Relaxed structures from a DFT study of these cases:
- W in place of one Nb atom 0.7 Å below the Si-terminated NbSi2(10-12) surface
- W in place of one Nb atom 1.2 Å below the Si-terminated NbSi2(10-12) surface
- W in place of one Nb atom 3.3 Å below the Si-terminated NbSi2(10-12) surface
- W in place of one Nb atom 4.1 Å below the Si-terminated NbSi2(10-12) surface

They can include metastable forms, forms that only their symmetry keeps from distorting, and reference structures, such as a clean host or a free molecule. Many lattices were held, and may come from another functional. Learned potentials proposed many of the starting structures, and made any amorphous part.

A slab (23 Nb, 52 Si and 1 W atoms), relaxed in rev-vdW-DF2 with the first 24 atoms held:
76
Lattice="9.6135 0 0 0 10.6258 0 0 0 23.9" pbc="T T F"
Si 1.15 6.619 5.537
Si 5.957 6.619 5.537
Si 3.553 10.208 5.5
Si 8.36 10.208 5.5
Si 2.403 2.51 5.987
Si 7.21 2.51 5.987
Si 3.657 5.579 6.362
Si 8.464 5.579 6.362
Nb 1.202 9.098 6.381
Nb 6.008 9.098 6.381
Nb 0 1.47 6.812
Nb 4.807 1.47 6.812
Nb 1.202 4.468 7.243
Nb 6.008 4.468 7.243
Si 3.657 7.987 7.262
Si 8.464 7.987 7.262
Si 2.403 0.43 7.637
Si 7.21 0.43 7.637
Si 3.553 3.358 8.124
Si 8.36 3.358 8.124
Si 1.15 6.947 8.087
Si 5.957 6.947 8.087
Si 0 9.874 8.573
Si 4.807 9.874 8.573
Si 1.25 2.302 8.934
Si 6.059 2.301 8.933
Nb 3.597 5.83 8.973
Nb 8.404 5.83 8.975
Nb 2.388 8.826 9.413
Nb 7.196 8.826 9.413
Nb 3.594 1.196 9.838
Nb 8.402 1.197 9.841
Si 1.242 4.71 9.825
Si 6.057 4.71 9.823
Si 4.796 7.802 10.214
Si 9.596 7.804 10.217
Si 1.13 0.094 10.731
Si 5.94 0.093 10.731
Si 3.558 3.684 10.692
Si 8.362 3.687 10.699
Si 2.375 6.617 11.136
Si 7.188 6.616 11.149
Nb 1.204 2.583 11.562
Nb 6.006 2.582 11.557
Si 3.647 9.692 11.562
Si 8.454 9.694 11.567
Nb 4.808 5.607 11.949
Nb 9.611 5.607 11.965
Si 3.66 1.472 12.443
Si 8.467 1.486 12.45
Nb 1.173 8.566 12.409
Nb 5.977 8.564 12.419
Si 2.382 4.568 12.766
Si 7.196 4.554 12.802
Si 3.517 7.448 13.23
Si 8.332 7.457 13.272
Si 1.183 0.382 13.358
Si 5.984 0.39 13.353
Si 4.79 3.327 13.795
Si 9.611 3.341 13.819
Nb 3.575 9.899 14.15
Nb 8.381 9.921 14.151
Si 1.185 6.481 14.274
Si 5.988 6.47 14.271
Nb 2.406 2.353 14.514
Nb 7.189 2.353 14.523
W 3.609 5.313 14.811
Nb 8.415 5.314 14.954
Si 1.209 8.943 15.043
Si 6.012 8.931 15.068
Si 0.049 1.326 15.314
Si 4.854 1.309 15.313
Si 3.935 7.658 15.619
Si 1.251 4.449 15.674
Si 5.923 4.436 15.668
Si 8.697 7.749 15.675

A slab (23 Nb, 52 Si and 1 W atoms), relaxed in rev-vdW-DF2 with the first 24 atoms held:
76
Lattice="9.6135 0 0 0 10.6258 0 0 0 23.9" pbc="T T F"
Si 1.15 6.619 5.537
Si 5.957 6.619 5.537
Si 3.553 10.208 5.5
Si 8.36 10.208 5.5
Si 2.403 2.51 5.987
Si 7.21 2.51 5.987
Si 3.657 5.579 6.362
Si 8.464 5.579 6.362
Nb 1.202 9.098 6.381
Nb 6.008 9.098 6.381
Nb 0 1.47 6.812
Nb 4.807 1.47 6.812
Nb 1.202 4.468 7.243
Nb 6.008 4.468 7.243
Si 3.657 7.987 7.262
Si 8.464 7.987 7.262
Si 2.403 0.43 7.637
Si 7.21 0.43 7.637
Si 3.553 3.358 8.124
Si 8.36 3.358 8.124
Si 1.15 6.947 8.087
Si 5.957 6.947 8.087
Si 0 9.874 8.573
Si 4.807 9.874 8.573
Si 1.253 2.304 8.926
Si 6.059 2.303 8.931
Nb 3.595 5.831 8.977
Nb 8.4 5.832 8.977
Nb 2.39 8.824 9.416
Nb 7.198 8.822 9.417
Nb 3.597 1.197 9.834
Nb 8.403 1.198 9.838
Si 1.245 4.714 9.825
Si 6.051 4.713 9.829
Si 4.796 7.8 10.221
Si 9.599 7.799 10.22
Si 1.134 0.093 10.723
Si 5.944 0.092 10.735
Si 3.561 3.688 10.69
Si 8.358 3.689 10.697
Si 2.384 6.62 11.151
Si 7.19 6.614 11.158
Nb 1.2 2.582 11.544
Nb 6.011 2.583 11.557
Si 3.65 9.686 11.564
Si 8.453 9.687 11.568
Nb 0.006 5.602 11.973
Nb 4.808 5.601 11.975
Si 3.686 1.465 12.43
Si 8.464 1.469 12.445
Nb 1.179 8.566 12.409
Nb 5.983 8.57 12.415
Si 2.393 4.545 12.793
Si 7.194 4.558 12.803
Si 1.181 0.394 13.332
Si 3.53 7.46 13.277
Si 8.336 7.458 13.282
Si 5.973 0.388 13.388
Si 4.786 3.35 13.776
Si 9.592 3.339 13.757
Nb 3.565 9.932 14.148
Nb 8.401 9.929 14.15
Si 1.185 6.474 14.31
Si 5.99 6.479 14.305
W 2.378 2.362 14.386
Nb 7.196 2.338 14.529
Nb 3.604 5.299 14.941
Nb 8.419 5.29 14.942
Si 1.205 8.961 15.044
Si 6.024 8.954 15.048
Si 0.115 1.365 15.298
Si 4.745 1.39 15.305
Si 1.208 4.328 15.652
Si 5.978 4.4 15.694
Si 3.905 7.744 15.671
Si 8.731 7.717 15.68

A slab (23 Nb, 52 Si and 1 W atoms), relaxed in rev-vdW-DF2 with the first 24 atoms held:
76
Lattice="9.6135 0 0 0 10.6258 0 0 0 23.9" pbc="T T F"
Si 1.15 6.619 5.537
Si 5.957 6.619 5.537
Si 3.553 10.208 5.5
Si 8.36 10.208 5.5
Si 2.403 2.51 5.987
Si 7.21 2.51 5.987
Si 3.657 5.579 6.362
Si 8.464 5.579 6.362
Nb 1.202 9.098 6.381
Nb 6.008 9.098 6.381
Nb 0 1.47 6.812
Nb 4.807 1.47 6.812
Nb 1.202 4.468 7.243
Nb 6.008 4.468 7.243
Si 3.657 7.987 7.262
Si 8.464 7.987 7.262
Si 2.403 0.43 7.637
Si 7.21 0.43 7.637
Si 3.553 3.358 8.124
Si 8.36 3.358 8.124
Si 1.15 6.947 8.087
Si 5.957 6.947 8.087
Si 0 9.874 8.573
Si 4.807 9.874 8.573
Si 1.252 2.306 8.928
Si 6.058 2.301 8.93
Nb 3.589 5.833 8.979
Nb 8.403 5.833 8.979
Nb 2.388 8.824 9.407
Nb 7.202 8.82 9.418
Nb 3.593 1.194 9.838
Nb 8.403 1.194 9.837
Si 1.244 4.713 9.827
Si 6.05 4.712 9.828
Si 4.79 7.801 10.215
Si 9.606 7.811 10.219
Si 1.14 0.084 10.726
Si 5.941 0.093 10.723
Si 3.556 3.691 10.695
Si 8.361 3.687 10.696
Si 2.371 6.624 11.163
Si 7.19 6.614 11.155
Nb 1.204 2.572 11.551
Nb 6.01 2.58 11.551
Si 3.639 9.684 11.559
Si 8.459 9.682 11.558
Nb 0.001 5.6 11.97
Nb 4.799 5.615 11.971
Si 3.668 1.476 12.436
Si 8.475 1.471 12.437
W 1.17 8.573 12.374
Nb 5.981 8.569 12.4
Si 2.387 4.556 12.792
Si 7.192 4.551 12.798
Si 1.181 0.371 13.325
Si 5.986 0.389 13.344
Si 3.506 7.469 13.262
Si 8.349 7.462 13.263
Si 4.8 3.335 13.795
Si 9.607 3.332 13.786
Nb 3.579 9.922 14.136
Nb 8.389 9.917 14.128
Si 1.179 6.479 14.288
Si 5.984 6.487 14.303
Nb 2.401 2.337 14.508
Nb 7.209 2.339 14.508
Nb 3.598 5.31 14.931
Nb 8.417 5.31 14.93
Si 1.203 8.941 14.963
Si 6.003 8.961 15.028
Si 0.062 1.314 15.292
Si 4.856 1.321 15.306
Si 1.176 4.388 15.681
Si 5.981 4.397 15.681
Si 3.873 7.744 15.663
Si 8.699 7.739 15.666

A slab (23 Nb, 52 Si and 1 W atoms), relaxed in rev-vdW-DF2 with the first 24 atoms held:
76
Lattice="9.6135 0 0 0 10.6258 0 0 0 23.9" pbc="T T F"
Si 1.15 6.619 5.537
Si 5.957 6.619 5.537
Si 3.553 10.208 5.5
Si 8.36 10.208 5.5
Si 2.403 2.51 5.987
Si 7.21 2.51 5.987
Si 3.657 5.579 6.362
Si 8.464 5.579 6.362
Nb 1.202 9.098 6.381
Nb 6.008 9.098 6.381
Nb 0 1.47 6.812
Nb 4.807 1.47 6.812
Nb 1.202 4.468 7.243
Nb 6.008 4.468 7.243
Si 3.657 7.987 7.262
Si 8.464 7.987 7.262
Si 2.403 0.43 7.637
Si 7.21 0.43 7.637
Si 3.553 3.358 8.124
Si 8.36 3.358 8.124
Si 1.15 6.947 8.087
Si 5.957 6.947 8.087
Si 0 9.874 8.573
Si 4.807 9.874 8.573
Si 1.262 2.311 8.938
Si 6.061 2.303 8.926
Nb 3.591 5.829 8.977
Nb 8.404 5.828 8.978
Nb 2.387 8.83 9.412
Nb 7.197 8.827 9.41
Nb 3.6 1.205 9.829
Nb 8.404 1.201 9.83
Si 1.24 4.714 9.83
Si 6.05 4.717 9.822
Si 4.792 7.8 10.213
Si 9.599 7.805 10.216
Si 1.133 0.119 10.735
Si 5.943 0.097 10.717
Si 3.551 3.679 10.692
Si 8.381 3.682 10.698
Si 7.189 6.619 11.149
Si 2.38 6.618 11.15
W 1.2 2.59 11.538
Nb 6.011 2.585 11.541
Si 3.652 9.692 11.55
Si 8.459 9.694 11.554
Nb 0.002 5.609 11.964
Nb 4.8 5.597 11.963
Si 3.657 1.479 12.427
Si 8.485 1.481 12.424
Nb 1.177 8.581 12.4
Nb 5.981 8.572 12.4
Si 2.38 4.546 12.773
Si 7.197 4.558 12.785
Si 1.182 0.4 13.33
Si 5.989 0.395 13.338
Si 3.523 7.459 13.265
Si 8.33 7.461 13.27
Si 0.004 3.332 13.757
Si 4.804 3.338 13.782
Nb 3.577 9.929 14.123
Nb 8.39 9.929 14.127
Si 1.182 6.488 14.297
Si 5.986 6.482 14.29
Nb 2.405 2.343 14.496
Nb 7.219 2.35 14.491
Nb 3.602 5.305 14.92
Nb 8.415 5.303 14.921
Si 1.21 8.974 15.039
Si 6.013 8.976 15.03
Si 0.058 1.335 15.289
Si 4.863 1.334 15.299
Si 1.173 4.388 15.655
Si 5.985 4.403 15.673
Si 3.901 7.739 15.656
Si 8.731 7.733 15.661
